Relaxed structures from a DFT study of Cp adsorbed on Si-terminated C54-TiSi2(111)

They can include metastable forms and reference structures, such as a clean host or a free molecule. Learned potentials proposed many of the starting structures, and made any amorphous part.

A slab (C5H5Si48Ti24), relaxed in rev-vdW-DF2 with the first 30 atoms held:
82
Lattice="11.8869 0 0 -3.2621 11.4608 0 0 0 22.5" pbc="T T F"
Si 0.07 2.651 6
Si 6.014 2.651 6
Si 2.945 6.471 6
Si 8.889 6.471 6
Si -0.123 10.292 6
Si 5.82 10.292 6
Si 3.042 1.896 6.934
Si 8.986 1.896 6.934
Si -0.026 5.716 6.934
Si 5.917 5.716 6.934
Si 2.849 9.536 6.934
Si 8.792 9.536 6.934
Ti 5.072 0.384 7.256
Ti 11.016 0.384 7.256
Ti 2.004 4.204 7.256
Ti 7.947 4.204 7.256
Ti -1.065 8.024 7.256
Ti 4.879 8.024 7.256
Ti -0.968 3.448 8.19
Ti 4.975 3.448 8.19
Ti 1.907 7.269 8.19
Ti 7.85 7.269 8.19
Ti -1.162 11.089 8.19
Ti 4.782 11.089 8.19
Si 1.062 1.936 8.512
Si 7.005 1.936 8.512
Si 3.937 5.757 8.512
Si 9.88 5.757 8.512
Si 0.868 9.577 8.512
Si 6.812 9.577 8.512
Si 0.922 5.025 9.444
Si 4.001 1.21 9.457
Si 9.943 1.201 9.46
Si 6.872 5.038 9.465
Si -2.137 8.849 9.459
Si 3.786 8.85 9.453
Si 2.918 3.447 9.719
Si 8.866 3.447 9.733
Si -0.139 7.275 9.724
Si 5.777 7.284 9.745
Si 2.726 11.098 9.733
Si 8.677 11.089 9.731
Si 5.891 2.702 10.547
Si 8.794 6.531 10.541
Si -0.239 10.344 10.545
Si 5.693 10.324 10.533
Si -0.057 2.691 10.55
Si 2.813 6.538 10.569
Ti 1.994 1.179 11.123
Ti 7.936 1.18 11.126
Ti -1.058 5.009 11.128
Ti 1.798 8.828 11.111
Ti 7.749 8.824 11.127
Ti 4.858 5.022 11.154
Ti 10.897 0.45 11.892
Ti 4.927 0.451 11.901
Ti 1.845 4.234 11.871
Ti 7.824 4.257 11.9
Ti -1.171 8.068 11.903
Ti 4.722 8.044 11.993
Si 3.818 2.744 12.246
Si 0.884 6.581 12.246
Si 6.733 6.559 12.2
Si 3.617 10.392 12.243
Si 9.774 2.744 12.257
Si -2.309 10.374 12.259
Si 0.222 2.595 12.921
Si 6.152 2.615 12.908
Si 9.059 6.396 12.901
Si 0.029 10.235 12.907
Si 5.944 10.316 12.878
Si 3.182 6.168 13.016
H 3.764 8.659 14.687
C 4.228 7.677 14.761
H 6.397 8.126 14.845
C 5.592 7.397 14.904
C 3.487 6.422 15.001
C 5.74 6.02 15.279
C 4.491 5.441 15.366
H 6.69 5.513 15.435
H 2.485 6.425 15.438
H 4.278 4.399 15.599

A slab (C5H5Si48Ti24), relaxed in rev-vdW-DF2 with the first 30 atoms held:
82
Lattice="11.8869 0 0 -3.2621 11.4608 0 0 0 22.5" pbc="T T F"
Si 0.07 2.651 6
Si 6.014 2.651 6
Si 2.945 6.471 6
Si 8.889 6.471 6
Si -0.123 10.292 6
Si 5.82 10.292 6
Si 3.042 1.896 6.934
Si 8.986 1.896 6.934
Si -0.026 5.716 6.934
Si 5.917 5.716 6.934
Si 2.849 9.536 6.934
Si 8.792 9.536 6.934
Ti 5.072 0.384 7.256
Ti 11.016 0.384 7.256
Ti 2.004 4.204 7.256
Ti 7.947 4.204 7.256
Ti -1.065 8.024 7.256
Ti 4.879 8.024 7.256
Ti -0.968 3.448 8.19
Ti 4.975 3.448 8.19
Ti 1.907 7.269 8.19
Ti 7.85 7.269 8.19
Ti -1.162 11.089 8.19
Ti 4.782 11.089 8.19
Si 1.062 1.936 8.512
Si 7.005 1.936 8.512
Si 3.937 5.757 8.512
Si 9.88 5.757 8.512
Si 0.868 9.577 8.512
Si 6.812 9.577 8.512
Si 9.924 1.238 9.45
Si 6.838 5.042 9.425
Si 3.975 1.208 9.458
Si 0.922 5.034 9.459
Si -2.138 8.86 9.468
Si 3.803 8.853 9.452
Si -0.139 7.281 9.732
Si 5.792 7.29 9.741
Si 2.716 11.077 9.726
Si 8.651 11.095 9.736
Si 2.922 3.467 9.753
Si 8.844 3.5 9.842
Si 5.788 2.623 10.422
Si -0.063 2.709 10.514
Si 8.777 6.534 10.504
Si -0.237 10.359 10.546
Si 2.846 6.518 10.552
Si 5.7 10.347 10.556
Ti 1.969 1.195 11.122
Ti 7.899 1.192 11.105
Ti 1.81 8.824 11.117
Ti 7.735 8.806 11.143
Ti -1.089 5.02 11.177
Ti 4.889 4.962 11.199
Ti 4.925 0.469 11.89
Ti 10.855 0.484 11.901
Ti 1.827 4.289 11.895
Ti 4.739 8.092 11.912
Ti -1.163 8.157 11.883
Si 9.637 2.829 12.197
Si 6.71 6.533 12.249
Si 0.74 6.595 12.273
Si -2.347 10.417 12.257
Si 3.615 10.394 12.257
Si 3.72 2.742 12.361
Si 6.064 2.731 12.707
Si 9.038 6.626 12.848
Si 0.118 2.655 12.872
Si 3.07 6.438 12.917
Si 0.018 10.279 12.911
Si 5.961 10.256 12.919
Ti 7.888 4.367 13.282
H 8.613 1.977 15.091
C 8.333 3.023 15.193
C 9.224 4.124 15.246
H 10.309 4.073 15.184
C 7.003 3.527 15.295
H 6.1 2.929 15.398
C 7.076 4.946 15.386
C 8.453 5.31 15.377
H 6.233 5.626 15.484
H 8.847 6.312 15.53

A slab (C5H5Si48Ti24), relaxed in rev-vdW-DF2 with the first 30 atoms held:
82
Lattice="11.8869 0 0 -3.2621 11.4608 0 0 0 22.5" pbc="T T F"
Si 0.07 2.651 6
Si 6.014 2.651 6
Si 2.945 6.471 6
Si 8.889 6.471 6
Si -0.123 10.292 6
Si 5.82 10.292 6
Si 3.042 1.896 6.934
Si 8.986 1.896 6.934
Si -0.026 5.716 6.934
Si 5.917 5.716 6.934
Si 2.849 9.536 6.934
Si 8.792 9.536 6.934
Ti 5.072 0.384 7.256
Ti 11.016 0.384 7.256
Ti 2.004 4.204 7.256
Ti 7.947 4.204 7.256
Ti -1.065 8.024 7.256
Ti 4.879 8.024 7.256
Ti -0.968 3.448 8.19
Ti 4.975 3.448 8.19
Ti 1.907 7.269 8.19
Ti 7.85 7.269 8.19
Ti -1.162 11.089 8.19
Ti 4.782 11.089 8.19
Si 1.062 1.936 8.512
Si 7.005 1.936 8.512
Si 3.937 5.757 8.512
Si 9.88 5.757 8.512
Si 0.868 9.577 8.512
Si 6.812 9.577 8.512
Si 6.856 5.058 9.449
Si 3.77 8.862 9.425
Si 3.996 1.213 9.452
Si 9.942 1.22 9.468
Si 0.906 5.029 9.458
Si -2.147 8.855 9.459
Si 2.909 3.436 9.726
Si 8.845 3.455 9.736
Si 2.722 11.11 9.742
Si 8.679 11.102 9.732
Si -0.147 7.288 9.753
Si 5.775 7.32 9.842
Si 2.718 6.444 10.423
Si -0.044 2.719 10.546
Si 8.756 6.528 10.513
Si 5.711 10.355 10.504
Si 5.893 2.705 10.556
Si -0.222 10.338 10.552
Ti 2.003 1.183 11.117
Ti 7.928 1.166 11.142
Ti -1.1 5.017 11.125
Ti 4.83 5.01 11.102
Ti 1.821 8.783 11.2
Ti 7.728 8.839 11.178
Ti 4.932 0.453 11.912
Ti 10.917 0.518 11.883
Ti 1.855 4.288 11.889
Ti 7.786 4.305 11.899
Ti -1.242 8.109 11.895
Si 6.56 6.649 12.198
Si 3.638 10.355 12.245
Si 3.807 2.755 12.257
Si 9.731 2.778 12.258
Si -2.33 10.415 12.272
Si 0.654 6.564 12.361
Si 3.001 6.543 12.708
Si 5.963 10.454 12.846
Si 0.209 2.64 12.911
Si 6.153 2.618 12.918
Si 8.925 6.485 12.872
Si -0.001 10.259 12.916
Ti 4.814 8.188 13.28
H 6.062 6.025 15.083
C 5.537 6.973 15.169
H 7.202 8.47 15.203
C 4.124 7.14 15.266
C 6.136 8.257 15.257
H 3.396 6.339 15.358
C 3.856 8.537 15.393
C 5.099 9.217 15.411
H 2.873 8.993 15.477
H 5.232 10.288 15.546

A slab (C5H5Si48Ti24), relaxed in rev-vdW-DF2 with the first 30 atoms held:
82
Lattice="11.8869 0 0 -3.2621 11.4608 0 0 0 22.5" pbc="T T F"
Si 0.07 2.651 6
Si 6.014 2.651 6
Si 2.945 6.471 6
Si 8.889 6.471 6
Si -0.123 10.292 6
Si 5.82 10.292 6
Si 3.042 1.896 6.934
Si 8.986 1.896 6.934
Si -0.026 5.716 6.934
Si 5.917 5.716 6.934
Si 2.849 9.536 6.934
Si 8.792 9.536 6.934
Ti 5.072 0.384 7.256
Ti 11.016 0.384 7.256
Ti 2.004 4.204 7.256
Ti 7.947 4.204 7.256
Ti -1.065 8.024 7.256
Ti 4.879 8.024 7.256
Ti -0.968 3.448 8.19
Ti 4.975 3.448 8.19
Ti 1.907 7.269 8.19
Ti 7.85 7.269 8.19
Ti -1.162 11.089 8.19
Ti 4.782 11.089 8.19
Si 1.062 1.936 8.512
Si 7.005 1.936 8.512
Si 3.937 5.757 8.512
Si 9.88 5.757 8.512
Si 0.868 9.577 8.512
Si 6.812 9.577 8.512
Si 3.992 1.22 9.454
Si 9.944 1.212 9.46
Si 0.931 5.03 9.456
Si 6.866 5.025 9.452
Si -2.134 8.849 9.46
Si 3.801 8.858 9.459
Si 2.925 3.457 9.725
Si 8.865 3.451 9.733
Si -0.146 7.268 9.731
Si 5.794 7.272 9.732
Si 2.717 11.108 9.743
Si 8.676 11.095 9.738
Si -0.041 2.697 10.543
Si 2.829 6.521 10.546
Si 8.767 6.515 10.542
Si -0.232 10.36 10.518
Si 5.715 10.356 10.547
Si 5.872 2.709 10.566
Ti 2.007 1.194 11.139
Ti 7.934 1.198 11.138
Ti -1.069 4.997 11.121
Ti 4.869 5.011 11.102
Ti 1.798 8.818 11.136
Ti 7.745 8.819 11.125
Ti 10.874 0.444 11.9
Ti 1.887 4.246 11.899
Ti 7.788 4.242 11.893
Ti -1.214 8.063 11.899
Ti 4.747 8.08 11.905
Ti 4.944 0.449 11.981
Si 0.758 6.548 12.246
Si 3.658 10.38 12.188
Si 9.761 2.749 12.271
Si 3.939 2.778 12.279
Si 6.694 6.555 12.259
Si -2.331 10.384 12.265
Si 0.214 2.602 12.902
Si 3.093 6.417 12.906
Si 9.024 6.39 12.903
Si -0.004 10.183 12.85
Si 5.98 10.218 12.912
Si 6.249 2.527 13.049
H 2.632 11.22 14.829
C 5.468 0.751 14.966
C 6.243 1.991 15.043
C 4.14 1.062 15.243
H 3.31 0.359 15.257
H 7.304 2.002 15.311
C 4.041 2.458 15.535
C 5.307 3.016 15.475
H 5.564 4.061 15.639
H 3.118 2.99 15.759

A slab (C5H5Si48Ti24), relaxed in rev-vdW-DF2 with the first 30 atoms held:
82
Lattice="11.8869 0 0 -3.2621 11.4608 0 0 0 22.5" pbc="T T F"
Si 0.07 2.651 6
Si 6.014 2.651 6
Si 2.945 6.471 6
Si 8.889 6.471 6
Si -0.123 10.292 6
Si 5.82 10.292 6
Si 3.042 1.896 6.934
Si 8.986 1.896 6.934
Si -0.026 5.716 6.934
Si 5.917 5.716 6.934
Si 2.849 9.536 6.934
Si 8.792 9.536 6.934
Ti 5.072 0.384 7.256
Ti 11.016 0.384 7.256
Ti 2.004 4.204 7.256
Ti 7.947 4.204 7.256
Ti -1.065 8.024 7.256
Ti 4.879 8.024 7.256
Ti -0.968 3.448 8.19
Ti 4.975 3.448 8.19
Ti 1.907 7.269 8.19
Ti 7.85 7.269 8.19
Ti -1.162 11.089 8.19
Ti 4.782 11.089 8.19
Si 1.062 1.936 8.512
Si 7.005 1.936 8.512
Si 3.937 5.757 8.512
Si 9.88 5.757 8.512
Si 0.868 9.577 8.512
Si 6.812 9.577 8.512
Si 4 1.21 9.457
Si 9.933 1.204 9.453
Si 0.934 5.028 9.461
Si 6.871 5.036 9.46
Si -2.137 8.852 9.461
Si 3.799 8.859 9.455
Si 2.924 3.448 9.733
Si 8.864 3.452 9.734
Si -0.143 7.274 9.738
Si 5.787 7.284 9.739
Si 2.733 11.097 9.727
Si 8.672 11.091 9.732
Si -0.05 2.696 10.541
Si 5.9 2.701 10.547
Si 2.833 6.535 10.518
Si 8.782 6.536 10.548
Si -0.234 10.338 10.543
Si 5.677 10.344 10.564
Ti 1.999 1.178 11.121
Ti 7.939 1.186 11.113
Ti -1.073 5 11.127
Ti 4.867 4.999 11.139
Ti 1.814 8.833 11.14
Ti 7.74 8.842 11.144
Ti 4.953 0.427 11.9
Ti 10.859 0.425 11.89
Ti 1.858 4.25 11.9
Ti 7.815 4.259 11.906
Ti -1.208 8.085 11.9
Ti 4.758 8.092 11.957
Si 3.825 2.729 12.249
Si 6.724 6.559 12.195
Si 9.762 2.735 12.263
Si 0.737 6.566 12.269
Si -2.319 10.39 12.27
Si 3.734 10.408 12.287
Si 0.207 2.577 12.901
Si 6.16 2.596 12.907
Si 3.065 6.391 12.852
Si 9.047 6.397 12.912
Si 0.019 10.241 12.902
Si 6.036 10.191 13.058
H 6.207 7.611 14.959
C 5.57 8.487 15.069
C 6.048 9.872 15.077
C 4.205 8.502 15.324
H 3.565 7.625 15.4
H 7.065 10.128 15.392
C 4.892 10.682 15.444
H 8.165 0.305 15.547
C 3.789 9.856 15.54
H 2.767 10.176 15.736
